Relaxed structures from a DFT study of TiCl4 adsorbed on hydroxylated monoclinic HfO2(-111), with 2.3 terminal OH and 2.3 bridging OH per nm²

They can include metastable forms and reference structures, such as a clean host or a free molecule. Learned potentials proposed many of the starting structures, and made any amorphous part.

A slab (Cl4H12Hf36O78Ti), relaxed in r2SCAN+rVV10 with the first 45 atoms held:
131
Lattice="11.8704 0 0 -4.9449 11.0328 0 0 0 32" pbc="T T F"
H 5.751 0.775 5.004
H 0.148 4.439 5
H 6.411 8.122 5.001
O 6.536 0.742 5.556
O 0.933 4.409 5.553
O 7.196 8.091 5.554
H 7.313 2.317 5.789
H 1.708 5.995 5.787
H -3.897 9.674 5.787
O 7.827 3.063 6.194
O 2.221 6.74 6.193
O -3.384 10.418 6.194
O 10.59 0.437 6.717
O 4.985 4.115 6.717
O -0.62 7.793 6.717
O 4.18 0.523 6.891
O -1.425 4.201 6.891
O 4.84 7.878 6.891
O 1.743 1.992 7.309
Hf 9.5 2.307 7.263
O 8.008 5.67 7.308
Hf 3.895 5.984 7.263
O 2.403 9.348 7.307
Hf -1.71 9.662 7.263
Hf 6.26 0.164 7.485
O 8.253 0.694 7.528
Hf 3.756 2.563 7.468
Hf 0.655 3.841 7.484
O 2.648 4.372 7.528
Hf -1.849 6.241 7.467
Hf 6.92 7.519 7.484
O -2.957 8.05 7.527
Hf 4.416 9.918 7.467
Hf 0.508 0.409 7.787
Hf 6.774 4.087 7.787
Hf 1.168 7.764 7.787
O 5.817 2.115 8.188
O 0.213 5.793 8.187
O 6.478 9.47 8.187
O -0.555 2.245 8.378
O 5.71 5.923 8.378
O 0.104 9.6 8.378
O 8.502 3.201 8.729
O 2.897 6.879 8.728
O -2.708 10.556 8.728
O 3.699 2.778 9.435
O -1.903 6.44 9.432
O 4.362 10.119 9.436
O 6.609 0.147 9.789
O 1.016 3.828 9.791
O 7.275 7.517 9.796
O 0.204 0.29 9.942
O 6.468 3.984 9.946
O 0.861 7.653 9.936
Hf 5.485 1.99 10.308
Hf -0.103 5.647 10.291
Hf 6.144 9.334 10.293
Hf 0.386 9.633 10.542
O 4.218 0.412 10.599
Hf -0.263 2.279 10.55
O -1.376 4.087 10.607
Hf 5.992 5.966 10.585
O 4.879 7.771 10.602
O 9.634 1.667 10.675
Hf 8.516 3.48 10.742
O 4.031 5.367 10.71
O -1.603 9.036 10.668
Hf -2.696 10.861 10.743
Hf 2.907 7.179 10.753
Hf 8.355 0.117 10.982
Hf 2.769 3.791 11.004
Hf -2.844 7.465 10.972
O 1.764 1.792 11.345
O 8.051 5.464 11.333
O 2.414 9.155 11.345
O 7.241 1.953 11.49
O 1.643 5.635 11.506
O -3.991 9.306 11.552
O -1.051 6.684 11.833
O 4.532 2.98 11.863
O 5.214 10.319 11.871
O -0.289 2.534 12.579
O 6.057 6.322 12.615
O 0.341 9.871 12.574
O 8.825 3.515 12.906
O 3.205 7.251 12.938
O -2.402 10.873 12.893
O 8.015 0.002 13.053
O 2.395 3.628 13.089
O -3.175 7.344 13.078
Hf 7.769 5.33 13.444
Hf 1.47 1.688 13.507
Hf 2.108 9.058 13.501
O 5.591 1.372 13.729
O 0.001 5.065 13.728
Hf -3.611 9.297 13.711
Hf 7.583 1.918 13.808
Hf 1.998 5.602 13.791
Hf -1.093 6.885 13.791
Hf 5.149 10.599 13.826
Hf 4.481 3.205 13.864
O 6.517 3.757 13.905
O 0.254 0.088 13.982
O 0.902 7.45 13.998
O 6.306 8.745 14
Hf -0.603 10.837 14.049
Hf -1.252 3.473 14.053
Hf 4.941 7.186 14.119
O 4.08 5.233 14.181
O 9.666 1.563 14.401
O -1.622 8.926 14.448
O -2.317 5.36 14.51
O 3.903 9.093 14.512
O 3.244 1.619 14.571
O 0.425 2.71 15.098
O 1.05 10.055 15.093
O 6.745 6.183 15.153
H 0.957 3.448 15.501
H 1.58 10.804 15.502
O 7.283 1.222 15.687
O 1.769 4.979 15.694
O -3.712 9.005 15.956
H 7.987 1.296 16.335
H 2.532 4.968 16.281
H -2.856 8.741 16.314
H 7.469 8.538 16.454
Cl 4.888 3.683 16.71
Ti 6.403 5.471 16.711
Cl 4.411 7.002 16.658
Cl 8.15 4.053 16.944
Cl 7.182 6.879 18.294

A slab (Cl4H12Hf36O78Ti), relaxed in r2SCAN+rVV10 with the first 45 atoms held:
131
Lattice="11.8704 0 0 -4.9449 11.0328 0 0 0 32" pbc="T T F"
H 5.751 0.775 5.004
H 0.148 4.439 5
H 6.411 8.122 5.001
O 6.536 0.742 5.556
O 0.933 4.409 5.553
O 7.196 8.091 5.554
H 7.313 2.317 5.789
H 1.708 5.995 5.787
H -3.897 9.674 5.787
O 7.827 3.063 6.194
O 2.221 6.74 6.193
O -3.384 10.418 6.194
O 10.59 0.437 6.717
O 4.985 4.115 6.717
O -0.62 7.793 6.717
O 4.18 0.523 6.891
O -1.425 4.201 6.891
O 4.84 7.878 6.891
O 1.743 1.992 7.309
Hf 9.5 2.307 7.263
O 8.008 5.67 7.308
Hf 3.895 5.984 7.263
O 2.403 9.348 7.307
Hf -1.71 9.662 7.263
Hf 6.26 0.164 7.485
O 8.253 0.694 7.528
Hf 3.756 2.563 7.468
Hf 0.655 3.841 7.484
O 2.648 4.372 7.528
Hf -1.849 6.241 7.467
Hf 6.92 7.519 7.484
O -2.957 8.05 7.527
Hf 4.416 9.918 7.467
Hf 0.508 0.409 7.787
Hf 6.774 4.087 7.787
Hf 1.168 7.764 7.787
O 5.817 2.115 8.188
O 0.213 5.793 8.187
O 6.478 9.47 8.187
O -0.555 2.245 8.378
O 5.71 5.923 8.378
O 0.104 9.6 8.378
O 8.502 3.201 8.729
O 2.897 6.879 8.728
O -2.708 10.556 8.728
O 3.697 2.756 9.426
O -1.908 6.458 9.44
O 4.37 10.131 9.432
O 6.604 0.14 9.791
O 1.008 3.823 9.782
O 7.292 7.517 9.801
O 0.209 0.288 9.947
O 6.476 3.987 9.936
O 0.859 7.663 9.943
Hf 5.495 1.975 10.289
Hf -0.123 5.662 10.306
Hf 6.158 9.33 10.291
Hf -0.264 2.277 10.54
Hf 6.002 5.969 10.537
O 4.223 0.411 10.632
O -1.385 4.085 10.584
O 4.881 7.772 10.567
Hf 0.38 9.633 10.593
O 9.638 1.667 10.69
Hf 8.516 3.489 10.75
O 4.031 5.371 10.68
Hf 2.902 7.184 10.744
O -1.598 9.03 10.684
Hf -2.69 10.843 10.757
Hf 8.357 0.116 10.974
Hf 2.759 3.813 10.955
Hf -2.828 7.457 11.022
O 2.417 9.165 11.346
O 1.784 1.779 11.352
O 8.041 5.472 11.363
O 7.236 1.947 11.482
O 1.633 5.642 11.481
O -3.981 9.309 11.565
O 4.556 3.019 11.814
O -1.068 6.643 11.879
O 5.191 10.286 11.86
O -0.263 2.591 12.554
O 6.034 6.335 12.562
O 0.313 9.838 12.642
O 8.821 3.491 12.899
O 3.234 7.203 12.892
O 2.426 3.702 13.025
O -2.346 10.845 12.985
O 8.036 0 13.067
O -3.135 7.377 13.149
Hf 1.479 1.716 13.483
Hf 7.749 5.347 13.489
Hf 2.121 9.032 13.479
O 5.602 1.413 13.738
O 0.221 0.139 13.841
Hf 7.607 1.928 13.803
Hf 4.5 3.269 13.764
O 0.002 5.052 13.773
Hf 2.001 5.61 13.782
Hf -3.622 9.34 13.777
Hf 5.139 10.585 13.807
O 6.518 3.773 13.91
Hf -1.084 6.818 13.908
O 0.92 7.433 13.912
Hf -1.254 3.449 14.044
Hf 5.008 7.159 14.042
O 6.315 8.795 13.997
Hf -0.563 10.941 14.166
O 9.682 1.554 14.407
O 4.077 5.274 14.37
O 3.269 1.78 14.474
O 9.505 5.267 14.549
O 3.928 9.011 14.541
O -1.66 8.841 14.714
O 1.192 10.055 15.041
O 0.436 2.693 15.081
O 6.64 6.273 15.053
H 0.959 3.44 15.489
H 1.663 10.727 15.578
O 7.318 1.443 15.737
O 1.765 4.94 15.683
H 7.117 6.566 15.86
O -3.662 9.549 15.921
H 8.062 1.472 16.345
H 2.53 4.909 16.262
H 7.392 9.432 16.417
Cl -0.524 6.952 16.549
Ti -2.041 8.715 16.705
Cl -1.096 10.983 16.655
Cl 8.224 7.142 17.405
Cl -1.608 9.018 18.886

A slab (Cl4H12Hf36O78Ti), relaxed in r2SCAN+rVV10 with the first 45 atoms held:
131
Lattice="11.8704 0 0 -4.9449 11.0328 0 0 0 32" pbc="T T F"
H 5.751 0.775 5.004
H 0.148 4.439 5
H 6.411 8.122 5.001
O 6.536 0.742 5.556
O 0.933 4.409 5.553
O 7.196 8.091 5.554
H 7.313 2.317 5.789
H 1.708 5.995 5.787
H -3.897 9.674 5.787
O 7.827 3.063 6.194
O 2.221 6.74 6.193
O -3.384 10.418 6.194
O 10.59 0.437 6.717
O 4.985 4.115 6.717
O -0.62 7.793 6.717
O 4.18 0.523 6.891
O -1.425 4.201 6.891
O 4.84 7.878 6.891
O 1.743 1.992 7.309
Hf 9.5 2.307 7.263
O 8.008 5.67 7.308
Hf 3.895 5.984 7.263
O 2.403 9.348 7.307
Hf -1.71 9.662 7.263
Hf 6.26 0.164 7.485
O 8.253 0.694 7.528
Hf 3.756 2.563 7.468
Hf 0.655 3.841 7.484
O 2.648 4.372 7.528
Hf -1.849 6.241 7.467
Hf 6.92 7.519 7.484
O -2.957 8.05 7.527
Hf 4.416 9.918 7.467
Hf 0.508 0.409 7.787
Hf 6.774 4.087 7.787
Hf 1.168 7.764 7.787
O 5.817 2.115 8.188
O 0.213 5.793 8.187
O 6.478 9.47 8.187
O -0.555 2.245 8.378
O 5.71 5.923 8.378
O 0.104 9.6 8.378
O 8.502 3.201 8.729
O 2.897 6.879 8.728
O -2.708 10.556 8.728
O 3.698 2.772 9.443
O -1.897 6.431 9.423
O 4.353 10.117 9.438
O 6.611 0.15 9.796
O 1.016 3.822 9.798
O 7.267 7.517 9.786
O 0.201 0.297 9.939
O 6.467 3.976 9.947
O 0.867 7.651 9.935
Hf 5.49 1.99 10.318
Hf -0.095 5.64 10.289
Hf 6.135 9.337 10.288
Hf 0.391 9.632 10.537
O 4.22 0.416 10.608
Hf -0.272 2.283 10.566
O -1.381 4.088 10.627
Hf 5.991 5.959 10.578
O 4.884 7.764 10.623
O 9.623 1.669 10.672
Hf 8.51 3.468 10.745
O 4.029 5.357 10.692
O -1.599 9.044 10.651
Hf -2.699 10.869 10.739
Hf 2.91 7.17 10.758
Hf -2.838 7.476 10.931
Hf 8.346 0.123 11.003
Hf 2.776 3.784 11.014
O 8.07 5.468 11.297
O 1.745 1.794 11.358
O 2.42 9.147 11.354
O 7.234 1.955 11.52
O 1.65 5.624 11.508
O -3.991 9.314 11.525
O -1.033 6.704 11.803
O 4.555 2.986 11.889
O 5.206 10.334 11.861
O -0.323 2.533 12.602
O 6.042 6.224 12.613
O 0.344 9.869 12.566
O 3.215 7.22 12.948
O -2.419 10.861 12.875
O 8.745 3.526 12.953
O -3.178 7.349 13.02
O 2.389 3.606 13.105
O 3.049 11.025 13.076
Hf 7.81 5.388 13.401
Hf 1.418 1.671 13.508
Hf 2.119 9.046 13.509
O 0.007 5.051 13.721
Hf -3.617 9.287 13.681
O 5.61 1.398 13.789
Hf 1.999 5.58 13.808
Hf -1.057 6.92 13.751
Hf 5.146 10.561 13.819
Hf 7.621 1.89 13.933
Hf 4.421 3.154 13.904
O 6.291 8.7 13.881
O 0.256 0.047 14.032
O 0.923 7.434 13.998
Hf -0.605 10.818 14.037
Hf -1.29 3.498 14.102
Hf 4.946 7.164 14.136
O 4.102 5.181 14.191
O 9.695 1.503 14.33
O 6.529 3.82 14.301
O -2.28 5.448 14.44
O -1.628 8.934 14.42
O 3.204 1.574 14.546
O 3.905 9.066 14.529
O 0.393 2.709 15.111
O 6.855 6.223 15.123
O 1.009 9.999 15.079
H 0.933 3.432 15.527
H 1.573 10.725 15.517
O 7.333 0.967 15.716
O 1.765 4.976 15.707
O -3.833 8.616 15.84
H 7.499 7.798 15.89
Ti 6.455 4.802 16.15
Cl 8.592 3.567 16.3
H 2.505 5.028 16.322
H -2.982 8.431 16.254
H 7.97 1.052 16.429
Cl 4.73 3.298 16.619
Cl 4.522 6.814 16.591
Cl 6.991 5.393 18.232
